Relaxed structures from a DFT study of interstitial Li at the extrinsic stacking fault on (111) in SiC (F-43m)

They can include metastable forms and reference structures, such as a clean host or a free molecule. Learned potentials proposed many of the starting structures, and made any amorphous part.

A guest at one site (C120LiSi120, charge +1), relaxed in r2SCAN:
241
Lattice="9.2414 -5.3355 0 0 10.671 0 0 0 25.1666" pbc="T T T"
C 4.621 -2.667 1.883
C 7.701 -2.668 1.883
C 0 0 1.883
C 3.081 0 1.883
C 6.161 0 1.883
C 1.54 2.668 1.883
C 4.621 2.668 1.883
C 7.701 2.668 1.883
C 0 5.336 1.883
C 3.081 5.336 1.883
C 6.161 5.336 1.883
C 1.54 8.004 1.883
Si 6.161 -3.557 2.507
Si 1.54 -0.889 2.507
Si 4.621 -0.889 2.507
Si 7.701 -0.889 2.507
Si 0 1.779 2.507
Si 3.081 1.779 2.508
Si 6.161 1.779 2.507
Si 1.54 4.446 2.507
Si 4.621 4.446 2.507
Si 7.701 4.446 2.507
Si 0 7.114 2.507
Si 3.081 7.115 2.507
C 6.161 -3.557 4.396
C 1.54 -0.889 4.397
C 4.621 -0.889 4.397
C 7.701 -0.889 4.396
C 0 1.779 4.397
C 3.081 1.779 4.397
C 6.161 1.779 4.397
C 1.54 4.446 4.397
C 4.621 4.446 4.397
C 7.701 4.446 4.396
C 0 7.114 4.396
C 3.081 7.114 4.396
Si 7.701 -4.446 5.018
Si 3.081 -1.778 5.019
Si 6.161 -1.778 5.018
Si 1.54 0.89 5.019
Si 4.621 0.89 5.019
Si 7.701 0.89 5.018
Si 0 3.557 5.019
Si 3.081 3.557 5.019
Si 6.161 3.557 5.019
Si 1.54 6.225 5.018
Si 4.621 6.225 5.018
Si 0 8.893 5.018
C 7.701 -4.446 6.909
C 3.081 -1.778 6.911
C 6.16 -1.778 6.909
C 1.54 0.89 6.912
C 4.621 0.89 6.912
C 7.701 0.89 6.909
C 0 3.557 6.911
C 3.08 3.557 6.912
C 6.161 3.557 6.911
C 1.54 6.225 6.909
C 4.621 6.225 6.909
C 0.001 8.893 6.909
Si 9.24 -5.336 7.528
Si 4.621 -2.669 7.529
Si 7.7 -2.667 7.529
Si 3.081 0 7.53
Si 6.162 0 7.528
Si 1.54 2.668 7.53
Si 4.621 2.668 7.53
Si 7.702 2.669 7.529
Si -0.001 5.336 7.529
Si 3.081 5.337 7.528
Si 6.162 5.336 7.529
Si 1.54 8.002 7.529
C 7.699 -2.667 9.422
C 3.08 -0.001 9.427
C 6.163 -0.001 9.421
C 9.24 0.002 9.422
C 1.539 2.669 9.427
C 4.622 2.669 9.427
C 7.703 2.669 9.422
C 3.08 5.338 9.421
C 6.163 5.337 9.422
C 9.24 5.335 9.421
C 1.54 8.001 9.422
C 4.621 8.001 9.422
Si 6.161 -3.557 10.049
Si 9.234 -3.559 10.041
Si 4.626 -0.894 10.041
Si 7.702 -0.89 10.05
Si 3.08 1.779 10.041
Si 6.168 1.777 10.041
Si 7.7 4.446 10.05
Si 1.539 4.454 10.041
Si 4.622 4.454 10.041
Si 0 7.114 10.049
Si 3.08 7.115 10.05
Si 1.535 9.777 10.041
C 6.161 -3.557 11.948
C 9.224 -3.56 11.94
C 4.632 -0.902 11.94
C 7.701 -0.889 11.95
C 3.08 1.779 11.947
C 6.178 1.775 11.94
C 7.702 4.447 11.95
C 1.535 4.463 11.94
C 4.626 4.463 11.94
C 0 7.114 11.948
C 3.08 7.114 11.95
C 1.529 9.769 11.94
Si 3.08 -0.067 12.524
Si 1.482 2.702 12.524
Si 4.679 2.702 12.524
Si 7.691 -2.665 12.575
Si 6.165 -0.002 12.573
Si 9.234 0.008 12.575
Si 7.712 2.67 12.575
Si 3.08 5.34 12.573
Si 6.168 5.344 12.575
Si 9.238 5.334 12.573
Si 1.537 7.993 12.575
Si 4.624 7.993 12.575
Li 3.08 1.779 13.838
C 4.623 -2.662 14.463
C 7.704 -2.672 14.463
C 3.08 -0.003 14.464
C 6.178 -0.01 14.464
C 1.537 2.67 14.464
C 4.624 2.67 14.464
C 7.698 2.663 14.463
C 0.006 5.335 14.463
C 6.155 5.335 14.463
C 9.224 5.326 14.464
C 3.08 5.356 14.464
C 1.538 8.009 14.463
Si 6.168 -1.786 15.105
Si 9.234 -1.774 15.104
Si 7.711 0.888 15.105
Si 9.235 3.549 15.105
Si 6.168 3.561 15.104
Si 1.537 6.235 15.105
Si 4.624 6.235 15.105
Si 7.691 6.223 15.105
Si 3.08 8.885 15.104
Si 1.481 0.855 15.15
Si 4.68 0.855 15.15
Si 3.08 3.625 15.15
C 3.08 -1.777 16.991
C 6.163 -1.779 16.994
C 1.534 0.886 17.012
C 4.627 0.886 17.012
C 7.703 0.888 16.994
C 0.001 3.557 16.991
C 3.08 3.564 17.012
C 6.16 3.557 16.991
C 9.239 3.557 16.994
C 1.541 6.227 16.994
C 4.62 6.227 16.994
C 7.7 6.224 16.994
Si 4.622 -2.666 17.626
Si 7.701 -2.669 17.626
Si 3.08 -0.006 17.634
Si 6.171 -0.006 17.637
Si 1.535 2.671 17.634
Si 4.626 2.671 17.634
Si 7.701 2.666 17.626
Si 0.002 5.337 17.626
Si 3.08 5.348 17.637
Si 6.159 5.337 17.626
Si 9.231 5.33 17.637
Si 1.539 8.005 17.626
C 4.621 -2.667 19.507
C 7.702 -2.668 19.507
C 3.08 0 19.51
C 6.163 -0.001 19.513
C 1.54 2.668 19.51
C 4.621 2.668 19.51
C 7.7 2.668 19.507
C 0.001 5.335 19.507
C 3.08 5.339 19.513
C 6.16 5.335 19.507
C 9.239 5.334 19.513
C 1.54 8.004 19.507
Si 6.161 -3.557 20.139
Si 9.24 -3.557 20.142
Si 4.622 -0.89 20.142
Si 7.704 -0.89 20.142
Si 3.08 1.779 20.142
Si 6.162 1.778 20.142
Si 1.54 4.448 20.142
Si 4.621 4.448 20.142
Si 7.699 4.445 20.142
Si 0 7.114 20.139
Si 3.08 7.117 20.142
Si 1.539 9.781 20.142
C 6.161 -3.557 22.021
C 1.54 -0.889 22.023
C 4.621 -0.889 22.023
C 7.702 -0.89 22.023
C 0 1.779 22.023
C 3.08 1.779 22.023
C 6.161 1.779 22.023
C 1.54 4.447 22.023
C 4.621 4.447 22.023
C 7.7 4.446 22.023
C 0 7.114 22.021
C 3.08 7.115 22.023
Si 7.701 -4.446 22.652
Si 3.08 -1.778 22.653
Si 6.161 -1.779 22.652
Si 1.54 0.889 22.652
Si 4.621 0.889 22.652
Si 7.702 0.889 22.652
Si 0 3.557 22.653
Si 3.08 3.557 22.652
Si 6.161 3.557 22.653
Si 1.54 6.226 22.652
Si 4.621 6.226 22.652
Si 0 8.893 22.652
C 7.701 -4.446 24.536
C 3.081 -1.778 24.536
C 6.161 -1.778 24.536
C 1.54 0.89 24.536
C 4.621 0.89 24.536
C 7.701 0.889 24.536
C 0 3.557 24.536
C 3.081 3.557 24.536
C 6.161 3.557 24.536
C 1.54 6.225 24.536
C 4.621 6.225 24.536
C 0 8.893 24.536
Si 4.621 -2.667 25.163
Si 7.701 -2.668 25.163
Si 0 0 25.163
Si 3.081 0 25.163
Si 6.161 0 25.163
Si 1.54 2.668 25.163
Si 4.621 2.668 25.163
Si 7.701 2.668 25.163
Si 0 5.336 25.163
Si 3.081 5.336 25.163
Si 6.161 5.336 25.163
Si 1.54 8.004 25.163
